Relaxed structures from a DFT study of aniline adsorbed on bare Al(111)

They can include metastable forms and reference structures, such as a clean host or a free molecule. Learned potentials proposed many of the starting structures, and made any amorphous part.

The free adsorbate (C6H7N), relaxed in r2SCAN+rVV10:
14
C6H7N
N 2.29 -0.178 0.235
C 0.913 -0.071 0.089
C 0.107 -1.214 0.079
C -1.272 -1.1 -0.005
C -1.88 0.149 -0.079
C -1.081 1.287 -0.069
C 0.299 1.184 0.015
H 2.822 0.609 -0.098
H 2.688 -1.056 -0.054
H 0.57 -2.193 0.142
H -1.878 -1.998 -0.012
H -2.957 0.234 -0.144
H -1.536 2.269 -0.126
H 0.913 2.078 0.028

A slab (Al64C6H7N), relaxed in r2SCAN+rVV10 with the first 32 atoms held:
78
Lattice="11.281 0 0 -5.6405 9.7697 0 0 0 28" pbc="T T F"
Al 0 1.628 5
Al 2.82 1.628 5
Al 5.641 1.628 5
Al 8.461 1.628 5
Al -1.41 4.071 5
Al 1.41 4.071 5
Al 4.23 4.071 5
Al 7.051 4.071 5
Al -2.82 6.513 5
Al 0 6.513 5
Al 2.82 6.513 5
Al 5.641 6.513 5
Al -4.23 8.956 5
Al -1.41 8.956 5
Al 1.41 8.956 5
Al 4.23 8.956 5
Al 1.41 0.814 7.303
Al 4.23 0.814 7.303
Al 7.051 0.814 7.303
Al 9.871 0.814 7.303
Al 0 3.257 7.303
Al 2.82 3.257 7.303
Al 5.641 3.257 7.303
Al 8.461 3.257 7.303
Al -1.41 5.699 7.303
Al 1.41 5.699 7.303
Al 4.23 5.699 7.303
Al 7.051 5.699 7.303
Al -2.82 8.141 7.303
Al 0 8.141 7.303
Al 2.82 8.141 7.303
Al 5.641 8.141 7.303
Al 8.443 0.01 9.634
Al 11.259 0.012 9.602
Al 7.049 2.444 9.629
Al 9.859 2.449 9.635
Al 1.388 2.455 9.603
Al 4.221 2.456 9.598
Al -0.017 4.893 9.635
Al 2.8 4.897 9.621
Al 5.631 4.89 9.614
Al 8.458 4.885 9.628
Al -1.41 7.348 9.637
Al 1.401 7.332 9.636
Al 4.209 7.338 9.62
Al 7.034 7.328 9.597
Al -2.813 9.765 9.597
Al -0.019 9.759 9.638
Al -0.016 1.636 11.944
Al 2.807 1.646 11.871
Al 5.63 1.648 11.915
Al 4.213 4.085 11.929
Al -2.842 6.512 11.911
Al 5.619 6.52 11.927
Al -4.254 8.956 11.869
Al 8.453 1.634 11.984
Al -1.42 4.073 11.985
Al 1.397 4.079 11.954
Al 7.04 4.077 11.951
Al -0.007 6.515 11.968
Al 2.81 6.518 11.961
Al 1.402 8.96 11.969
Al 4.215 8.961 11.952
Al -1.429 8.965 12.156
N -1.455 8.979 14.352
H -1.367 7.999 14.608
H -0.592 9.452 14.609
C -2.604 9.591 14.947
H 3.926 1.779 14.999
H -3.736 7.763 14.986
C 3.029 1.195 15.178
C -3.749 8.832 15.171
C 1.864 1.808 15.626
C -4.908 9.456 15.619
C 0.712 1.059 15.837
H 1.858 2.878 15.791
H 5.48 8.864 15.779
H -0.198 1.544 16.167

A slab (Al64C6H7N), relaxed in r2SCAN+rVV10 with the first 32 atoms held:
78
Lattice="11.281 0 0 -5.6405 9.7697 0 0 0 28" pbc="T T F"
Al 0 1.628 5
Al 2.82 1.628 5
Al 5.641 1.628 5
Al 8.461 1.628 5
Al -1.41 4.071 5
Al 1.41 4.071 5
Al 4.23 4.071 5
Al 7.051 4.071 5
Al -2.82 6.513 5
Al 0 6.513 5
Al 2.82 6.513 5
Al 5.641 6.513 5
Al -4.23 8.956 5
Al -1.41 8.956 5
Al 1.41 8.956 5
Al 4.23 8.956 5
Al 1.41 0.814 7.303
Al 4.23 0.814 7.303
Al 7.051 0.814 7.303
Al 9.871 0.814 7.303
Al 0 3.257 7.303
Al 2.82 3.257 7.303
Al 5.641 3.257 7.303
Al 8.461 3.257 7.303
Al -1.41 5.699 7.303
Al 1.41 5.699 7.303
Al 4.23 5.699 7.303
Al 7.051 5.699 7.303
Al -2.82 8.141 7.303
Al 0 8.141 7.303
Al 2.82 8.141 7.303
Al 5.641 8.141 7.303
Al 2.804 0.004 9.628
Al 5.626 0.01 9.624
Al 8.456 0.006 9.621
Al 11.268 -0.001 9.623
Al 1.407 2.438 9.605
Al 4.223 2.449 9.626
Al -1.422 2.466 9.626
Al 7.032 2.451 9.627
Al -0.028 4.878 9.601
Al 2.82 4.892 9.604
Al 5.635 4.895 9.63
Al 8.46 4.882 9.644
Al -1.435 7.342 9.613
Al 1.404 7.335 9.602
Al 4.228 7.331 9.627
Al 7.034 7.331 9.631
Al -0.011 1.626 11.911
Al 2.813 1.632 11.949
Al 8.435 1.632 11.925
Al 1.405 4.073 11.88
Al -2.842 6.533 11.946
Al -0.02 6.528 11.877
Al 2.807 6.516 11.931
Al 1.391 8.962 11.939
Al 5.621 1.635 11.97
Al 4.218 4.074 11.956
Al 7.029 4.074 11.959
Al 5.618 6.521 11.972
Al -4.248 8.963 11.967
Al -1.429 8.968 11.963
Al 4.215 8.956 11.956
Al -1.417 4.08 12.159
N -1.392 4.072 14.355
H -1.519 3.095 14.606
H -2.235 4.579 14.615
H 0.839 2.761 14.985
C -0.219 4.634 14.957
H -1.029 6.625 15.02
C 0.894 3.828 15.177
C -0.158 6.003 15.197
C 2.077 4.402 15.63
C 1.031 6.566 15.648
H 2.945 3.773 15.786
H 1.079 7.635 15.82
C 2.152 5.771 15.855
H 3.08 6.219 16.189

A slab (Al64C6H7N), relaxed in r2SCAN+rVV10 with the first 32 atoms held:
78
Lattice="11.281 0 0 -5.6405 9.7697 0 0 0 28" pbc="T T F"
Al 0 1.628 5
Al 2.82 1.628 5
Al 5.641 1.628 5
Al 8.461 1.628 5
Al -1.41 4.071 5
Al 1.41 4.071 5
Al 4.23 4.071 5
Al 7.051 4.071 5
Al -2.82 6.513 5
Al 0 6.513 5
Al 2.82 6.513 5
Al 5.641 6.513 5
Al -4.23 8.956 5
Al -1.41 8.956 5
Al 1.41 8.956 5
Al 4.23 8.956 5
Al 1.41 0.814 7.303
Al 4.23 0.814 7.303
Al 7.051 0.814 7.303
Al 9.871 0.814 7.303
Al 0 3.257 7.303
Al 2.82 3.257 7.303
Al 5.641 3.257 7.303
Al 8.461 3.257 7.303
Al -1.41 5.699 7.303
Al 1.41 5.699 7.303
Al 4.23 5.699 7.303
Al 7.051 5.699 7.303
Al -2.82 8.141 7.303
Al 0 8.141 7.303
Al 2.82 8.141 7.303
Al 5.641 8.141 7.303
Al 2.812 0.001 9.621
Al 5.636 0 9.627
Al 8.449 0 9.63
Al 11.263 0.012 9.627
Al 4.22 2.444 9.602
Al 7.044 2.44 9.604
Al 9.861 2.446 9.626
Al 1.393 2.45 9.624
Al -2.819 4.89 9.605
Al -0.012 4.897 9.628
Al 2.794 4.899 9.612
Al 5.632 4.913 9.6
Al -1.417 7.339 9.624
Al 1.398 7.34 9.631
Al 4.232 7.33 9.643
Al 7.024 7.326 9.627
Al 2.804 1.642 11.939
Al 5.63 1.639 11.931
Al -1.418 4.076 11.95
Al 4.206 4.081 11.876
Al 7.045 4.075 11.881
Al -2.825 6.524 11.913
Al 2.79 6.523 11.944
Al -4.248 8.976 11.925
Al -0.016 1.643 11.97
Al 8.45 1.638 11.956
Al 1.388 4.081 11.963
Al -0.018 6.525 11.967
Al -1.419 8.97 11.956
Al 1.391 8.972 11.972
Al 4.216 8.974 11.959
Al 5.627 6.516 12.158
N 5.636 6.499 14.355
H 4.77 6.969 14.61
H 6.413 7.103 14.61
H 3.614 4.897 15.018
C 5.742 5.203 14.957
H 7.892 5.237 14.987
C 4.591 4.458 15.195
C 6.999 4.65 15.179
C 4.705 3.148 15.645
C 7.102 3.339 15.63
H 3.808 2.566 15.816
H 8.083 2.907 15.788
C 5.957 2.582 15.854
H 6.04 1.555 16.187

A slab (Al64C6H7N), relaxed in r2SCAN+rVV10 with the first 32 atoms held:
78
Lattice="11.281 0 0 -5.6405 9.7697 0 0 0 28" pbc="T T F"
Al 0 1.628 5
Al 2.82 1.628 5
Al 5.641 1.628 5
Al 8.461 1.628 5
Al -1.41 4.071 5
Al 1.41 4.071 5
Al 4.23 4.071 5
Al 7.051 4.071 5
Al -2.82 6.513 5
Al 0 6.513 5
Al 2.82 6.513 5
Al 5.641 6.513 5
Al -4.23 8.956 5
Al -1.41 8.956 5
Al 1.41 8.956 5
Al 4.23 8.956 5
Al 1.41 0.814 7.303
Al 4.23 0.814 7.303
Al 7.051 0.814 7.303
Al 9.871 0.814 7.303
Al 0 3.257 7.303
Al 2.82 3.257 7.303
Al 5.641 3.257 7.303
Al 8.461 3.257 7.303
Al -1.41 5.699 7.303
Al 1.41 5.699 7.303
Al 4.23 5.699 7.303
Al 7.051 5.699 7.303
Al -2.82 8.141 7.303
Al 0 8.141 7.303
Al 2.82 8.141 7.303
Al 5.641 8.141 7.303
Al -0.005 0.007 9.613
Al 2.812 0.008 9.635
Al 5.624 0.01 9.623
Al 8.449 0.009 9.599
Al 1.405 2.446 9.622
Al 4.22 2.447 9.635
Al 7.031 2.455 9.626
Al 9.859 2.455 9.612
Al -0.015 4.891 9.614
Al 2.812 4.887 9.615
Al 5.632 4.884 9.624
Al 8.446 4.895 9.632
Al -4.233 7.336 9.624
Al -1.429 7.339 9.628
Al 1.397 7.335 9.601
Al 4.225 7.331 9.6
Al -0.014 1.64 11.933
Al 8.447 1.645 11.919
Al -1.426 4.082 11.949
Al 1.395 4.08 11.936
Al -0.019 6.52 11.924
Al 2.809 6.52 11.923
Al 5.633 6.519 11.918
Al 1.398 8.966 11.931
Al 4.221 8.966 11.922
Al 2.808 1.637 11.969
Al 5.629 1.639 11.973
Al 4.216 4.079 11.962
Al 7.035 4.081 11.978
Al -2.835 6.524 11.979
Al -4.242 8.966 11.959
Al -1.423 8.963 11.975
H 5.333 5.702 14.98
H 6.219 7.139 14.974
H 2.928 5.654 15.247
C 2.961 6.739 15.236
C 4.205 7.39 15.227
C 4.23 8.795 15.223
H 5.184 9.31 15.222
H 8.728 0.831 15.268
N 5.375 6.669 15.263
H 0.835 6.953 15.289
C 1.785 7.476 15.272
C 1.812 8.868 15.278
H 0.891 9.437 15.314
C 3.045 9.517 15.26

A slab (Al64C6H7N), relaxed in rev-vdW-DF2 with the first 32 atoms held:
78
Lattice="11.4311 0 0 -5.7155 9.8996 0 0 0 28.3724" pbc="T T F"
Al 0 1.65 5.066
Al 2.857 1.65 5.066
Al 5.716 1.65 5.066
Al 8.573 1.65 5.066
Al -1.429 4.125 5.066
Al 1.429 4.125 5.066
Al 4.286 4.125 5.066
Al 7.145 4.125 5.066
Al -2.857 6.6 5.066
Al 0 6.6 5.066
Al 2.857 6.6 5.066
Al 5.716 6.6 5.066
Al -4.286 9.075 5.066
Al -1.429 9.075 5.066
Al 1.429 9.075 5.066
Al 4.286 9.075 5.066
Al 1.429 0.825 7.4
Al 4.286 0.825 7.4
Al 7.145 0.825 7.4
Al 10.002 0.825 7.4
Al 0 3.3 7.4
Al 2.858 3.3 7.4
Al 5.716 3.3 7.4
Al 8.573 3.3 7.4
Al -1.429 5.775 7.4
Al 1.429 5.775 7.4
Al 4.286 5.775 7.4
Al 7.145 5.775 7.4
Al -2.857 8.249 7.4
Al 0 8.249 7.4
Al 2.858 8.249 7.4
Al 5.716 8.249 7.4
Al 11.425 0.001 9.723
Al 1.424 2.478 9.725
Al 4.301 2.478 9.725
Al 5.727 4.942 9.743
Al 2.856 4.951 9.749
Al 4.282 7.423 9.747
Al 7.149 7.41 9.72
Al -2.828 9.882 9.707
Al 8.572 -0.001 9.771
Al -1.423 2.471 9.771
Al 7.165 2.464 9.767
Al -2.838 4.935 9.765
Al 0 4.947 9.773
Al -1.404 7.433 9.765
Al 1.44 7.416 9.775
Al 0.003 9.874 9.769
Al 2.884 1.638 12.016
Al -4.267 9.054 12.013
Al 0.026 1.632 12.102
Al 5.741 1.648 12.088
Al 1.454 4.109 12.123
Al 4.305 4.117 12.093
Al 7.171 4.11 12.135
Al -2.841 6.579 12.078
Al 2.881 6.583 12.136
Al 5.73 6.585 12.087
Al 4.309 9.057 12.116
Al 8.604 1.633 12.174
Al -1.399 4.105 12.175
Al 0.029 6.58 12.157
Al 1.455 9.058 12.158
Al -1.409 9.062 12.313
N -1.46 9.094 14.536
H -1.339 8.111 14.806
H -0.612 9.608 14.8
H 3.884 1.776 15.139
H -3.723 7.797 15.115
C -2.651 9.675 15.087
C 2.998 1.156 15.295
C -3.782 8.876 15.283
C 1.792 1.735 15.695
C -4.982 9.465 15.685
H 1.74 2.815 15.843
H 5.567 8.838 15.825
C 0.656 0.945 15.88
H -0.288 1.405 16.174

A slab (Al64C6H7N), relaxed in vdW-DF2 with the first 32 atoms held:
78
Lattice="11.5698 0 0 -5.7849 10.0198 0 0 0 28.7168" pbc="T T F"
Al 0 1.67 5.128
Al 2.892 1.67 5.128
Al 5.785 1.67 5.128
Al 8.678 1.67 5.128
Al -1.446 4.175 5.128
Al 1.446 4.175 5.128
Al 4.338 4.175 5.128
Al 7.231 4.175 5.128
Al -2.892 6.68 5.128
Al 0 6.68 5.128
Al 2.892 6.68 5.128
Al 5.785 6.68 5.128
Al -4.338 9.185 5.128
Al -1.446 9.185 5.128
Al 1.446 9.185 5.128
Al 4.338 9.185 5.128
Al 1.446 0.835 7.49
Al 4.338 0.835 7.49
Al 7.231 0.835 7.49
Al 10.124 0.835 7.49
Al 0 3.34 7.49
Al 2.892 3.34 7.49
Al 5.785 3.34 7.49
Al 8.678 3.34 7.49
Al -1.446 5.845 7.49
Al 1.446 5.845 7.49
Al 4.338 5.845 7.49
Al 7.231 5.845 7.49
Al -2.892 8.349 7.49
Al 0 8.349 7.49
Al 2.892 8.349 7.49
Al 5.785 8.349 7.49
Al 1.452 2.503 9.842
Al 4.37 2.497 9.839
Al -4.315 7.493 9.849
Al -5.778 10.015 9.845
Al -2.849 9.994 9.816
Al -1.425 2.494 9.9
Al 7.273 2.486 9.889
Al -2.855 4.988 9.894
Al 0.016 5.004 9.899
Al 2.905 5.007 9.866
Al 5.811 4.997 9.864
Al -1.405 7.519 9.889
Al 1.476 7.5 9.907
Al 4.351 7.508 9.869
Al 0.019 9.981 9.881
Al 2.911 10.01 9.9
Al 2.943 1.638 12.155
Al 5.827 1.644 12.234
Al 4.377 4.155 12.24
Al 5.823 6.659 12.248
Al -4.28 9.161 12.165
Al 0.056 1.641 12.263
Al 1.498 4.145 12.282
Al 7.274 4.148 12.302
Al -2.852 6.655 12.255
Al 0.053 6.651 12.336
Al 2.942 6.655 12.296
Al 1.505 9.156 12.334
Al 4.398 9.16 12.289
Al 8.734 1.641 12.354
Al -1.392 4.144 12.354
Al -1.395 9.158 12.558
N -1.412 9.171 14.908
H -1.47 8.184 15.161
H -0.48 9.503 15.159
C -2.458 9.957 15.53
H 4.499 1.75 15.563
H -3.869 8.323 15.587
C 3.531 1.304 15.764
C -3.712 9.379 15.776
C 1.025 0.155 16.249
C 2.476 2.091 16.239
H 2.637 3.149 16.407
H 5.84 9.726 16.427
C 1.22 1.523 16.475
H 0.402 2.138 16.827

The free adsorbate (C6H7N), relaxed in rev-vdW-DF2:
14
C6H7N
N 2.299 -0.179 0.233
C 0.917 -0.071 0.089
C 0.106 -1.218 0.079
C -1.278 -1.104 -0.004
C -1.888 0.15 -0.078
C -1.086 1.292 -0.068
C 0.3 1.188 0.014
H 2.839 0.616 -0.096
H 2.704 -1.065 -0.052
H 0.572 -2.205 0.141
H -1.888 -2.009 -0.012
H -2.972 0.235 -0.144
H -1.543 2.281 -0.127
H 0.917 2.09 0.026

The free adsorbate (C6H7N), relaxed in vdW-DF2:
14
C6H7N
N 2.313 -0.179 0.245
C 0.916 -0.071 0.088
C 0.106 -1.223 0.077
C -1.284 -1.108 -0.005
C -1.894 0.15 -0.078
C -1.091 1.297 -0.069
C 0.3 1.193 0.012
H 2.847 0.608 -0.098
H 2.714 -1.058 -0.054
H 0.567 -2.202 0.138
H -1.89 -2.005 -0.012
H -2.971 0.235 -0.141
H -1.546 2.278 -0.127
H 0.912 2.087 0.022
